Relaxed surfaces of CoGe (C2/m)

Miller indices refer to the conventional cell with roughly a = 11.6 Å, b = 3.7 Å, c = 4.9 Å, beta = 99.5°. A slab's termination, or an adsorbate's site, needn't be the most stable one. Unless it was free, the lattice is the bulk crystal's, which may come from another functional.

A (31-1) slab (24 Co and 24 Ge atoms), relaxed in RPBE:
48
Lattice="7.3224 0 0 -3.4613 11.9939 0 0 0 21.5095" pbc="T T F"
Ge 5.926 2.34 7.804
Co 4.632 0.269 7.914
Ge 2.131 4.106 7.858
Ge 0.207 10.106 7.867
Co 2.818 6.346 8.012
Ge 4.321 8.17 8.057
Ge 2.178 0.734 8.223
Co -0.286 4.417 8.273
Ge 0.297 6.679 8.286
Co -2.148 10.503 8.338
Ge 2.784 10.555 8.623
Ge 4.705 4.911 8.685
Co 3.618 2.501 8.846
Co 1.764 8.461 8.905
Co -0.144 0.616 9.064
Co -0.861 8.58 9.326
Co 1.061 2.732 9.449
Ge 4.663 0.657 10.189
Co 5.895 2.916 10.178
Ge 2.973 6.735 10.35
Co 3.994 9.029 10.343
Ge 0.206 4.665 10.57
Ge -1.611 10.627 10.608
Co 2.334 1.011 10.755
Co 0.603 7.008 10.755
Ge 2.817 3.389 10.901
Ge 1 9.351 10.94
Co 4.535 4.987 11.167
Ge -1.767 7.281 11.16
Ge 0.004 1.365 11.32
Co 2.633 11.1 11.331
Co 0.145 11.283 12.061
Co 2.067 5.436 12.183
Co 4.812 1.406 12.446
Co -0.558 5.555 12.604
Co -2.412 11.515 12.664
Ge 3.824 9.105 12.824
Ge 5.744 3.46 12.887
Co 3.354 3.513 13.172
Ge 0.909 7.336 13.223
Co 1.492 9.599 13.236
Ge 2.489 1.288 13.287
Ge 4.207 5.846 13.453
Co -1.612 7.67 13.497
Co 0.035 1.753 13.596
Ge 0.999 3.91 13.642
Ge -0.925 9.91 13.651
Ge 2.602 11.676 13.705

A (31-1) slab with H added as an adsorbate (24 Co, 24 Ge and 1 H atoms), relaxed in RPBE with the first 27 atoms held:
49
Lattice="7.3224 0 0 -3.4613 11.9939 0 0 0 21.5095" pbc="T T F"
Ge 5.926 2.34 6.554
Ge 2.131 4.106 6.608
Ge 0.207 10.106 6.617
Co 4.632 0.269 6.664
Co 2.818 6.346 6.762
Ge 4.321 8.17 6.807
Ge 2.178 0.734 6.973
Co -0.286 4.417 7.023
Ge 0.297 6.679 7.036
Co -2.148 10.503 7.088
Ge 4.705 4.911 7.435
Ge 2.784 10.555 7.373
Co 3.618 2.501 7.596
Co 1.764 8.461 7.655
Co -0.144 0.616 7.814
Co -0.861 8.58 8.076
Co 1.061 2.732 8.199
Ge 4.663 0.657 8.939
Co 5.895 2.916 8.928
Ge 2.973 6.735 9.1
Co 3.994 9.029 9.093
Ge 0.206 4.665 9.32
Ge -1.611 10.627 9.358
Co 2.334 1.011 9.505
Co 0.603 7.008 9.505
Ge 2.817 3.389 9.651
Ge 1 9.351 9.69
Co 4.527 4.992 9.926
Ge -1.771 7.278 9.909
Ge 0.004 1.367 10.073
Co 2.638 11.094 10.077
Co 0.145 11.271 10.812
Co 2.037 5.45 10.928
Co 4.811 1.419 11.189
Co -0.564 5.555 11.357
Co -2.409 11.505 11.423
Ge 3.845 9.121 11.555
Ge 5.728 3.473 11.652
Co 3.331 3.51 11.921
Ge 0.777 7.431 11.923
Ge 2.504 1.267 12.043
Co 1.57 9.653 12.069
Ge 4.148 5.839 12.215
Co 0.064 1.764 12.346
Co -1.687 7.663 12.256
Ge 0.986 3.931 12.392
Ge -0.889 9.87 12.39
Ge 2.621 11.729 12.444
H 1.972 9.269 13.464

A (31-1) slab with H added as an adsorbate (24 Co, 24 Ge and 1 H atoms), relaxed in RPBE with the first 27 atoms held:
49
Lattice="7.3224 0 0 -3.4613 11.9939 0 0 0 21.5095" pbc="T T F"
Ge 5.926 2.34 6.554
Ge 2.131 4.106 6.608
Ge 0.207 10.106 6.617
Co 4.632 0.269 6.664
Co 2.818 6.346 6.762
Ge 4.321 8.17 6.807
Ge 2.178 0.734 6.973
Co -0.286 4.417 7.023
Ge 0.297 6.679 7.036
Co -2.148 10.503 7.088
Ge 4.705 4.911 7.435
Ge 2.784 10.555 7.373
Co 3.618 2.501 7.596
Co 1.764 8.461 7.655
Co -0.144 0.616 7.814
Co -0.861 8.58 8.076
Co 1.061 2.732 8.199
Ge 4.663 0.657 8.939
Co 5.895 2.916 8.928
Ge 2.973 6.735 9.1
Co 3.994 9.029 9.093
Ge 0.206 4.665 9.32
Ge -1.611 10.627 9.358
Co 2.334 1.011 9.505
Co 0.603 7.008 9.505
Ge 2.817 3.389 9.651
Ge 1 9.351 9.69
Ge -1.759 7.269 9.923
Co 4.545 5.006 9.986
Ge 0.009 1.366 10.07
Co 2.642 11.107 10.077
Co 0.143 11.276 10.814
Co 2.046 5.402 10.87
Co 4.801 1.422 11.19
Co -0.447 5.585 11.425
Co -2.4 11.502 11.426
Ge 5.751 3.491 11.606
Ge 3.855 9.143 11.574
Co 3.368 3.521 11.925
Ge 1.031 7.377 11.923
Ge 2.48 1.293 12.038
Co 1.525 9.628 11.982
Ge 3.956 5.909 12.234
Co 0.01 1.754 12.34
Co -1.684 7.583 12.269
Ge 1.022 3.88 12.393
Ge -0.898 9.836 12.387
Ge 2.596 11.698 12.457
H -1.022 6.16 12.859

A (31-1) slab with H added as an adsorbate (24 Co, 24 Ge and 1 H atoms), relaxed in RPBE with the first 27 atoms held:
49
Lattice="7.3224 0 0 -3.4613 11.9939 0 0 0 21.5095" pbc="T T F"
Ge 5.926 2.34 6.554
Ge 2.131 4.106 6.608
Ge 0.207 10.106 6.617
Co 4.632 0.269 6.664
Co 2.818 6.346 6.762
Ge 4.321 8.17 6.807
Ge 2.178 0.734 6.973
Co -0.286 4.417 7.023
Ge 0.297 6.679 7.036
Co -2.148 10.503 7.088
Ge 4.705 4.911 7.435
Ge 2.784 10.555 7.373
Co 3.618 2.501 7.596
Co 1.764 8.461 7.655
Co -0.144 0.616 7.814
Co -0.861 8.58 8.076
Co 1.061 2.732 8.199
Ge 4.663 0.657 8.939
Co 5.895 2.916 8.928
Ge 2.973 6.735 9.1
Co 3.994 9.029 9.093
Ge 0.206 4.665 9.32
Ge -1.611 10.627 9.358
Co 2.334 1.011 9.505
Co 0.603 7.008 9.505
Ge 2.817 3.389 9.651
Ge 1 9.351 9.69
Co 4.518 4.99 9.911
Ge -1.779 7.273 9.914
Ge 0.01 1.356 10.072
Co 2.643 11.112 10.069
Co 0.156 11.282 10.802
Co 2.056 5.435 10.932
Co 4.847 1.405 11.196
Co -0.586 5.61 11.338
Co -2.387 11.476 11.431
Ge 5.756 3.472 11.633
Ge 3.841 9.136 11.553
Co 3.346 3.494 11.921
Ge 2.52 1.254 12.04
Ge 0.856 7.383 11.965
Co 1.55 9.62 11.977
Ge 4.216 5.77 12.235
Co 0.083 1.751 12.343
Ge 0.99 3.926 12.382
Co -1.731 7.671 12.378
Ge -0.857 9.857 12.382
Ge 2.639 11.693 12.455
H 4.672 8.144 13.467
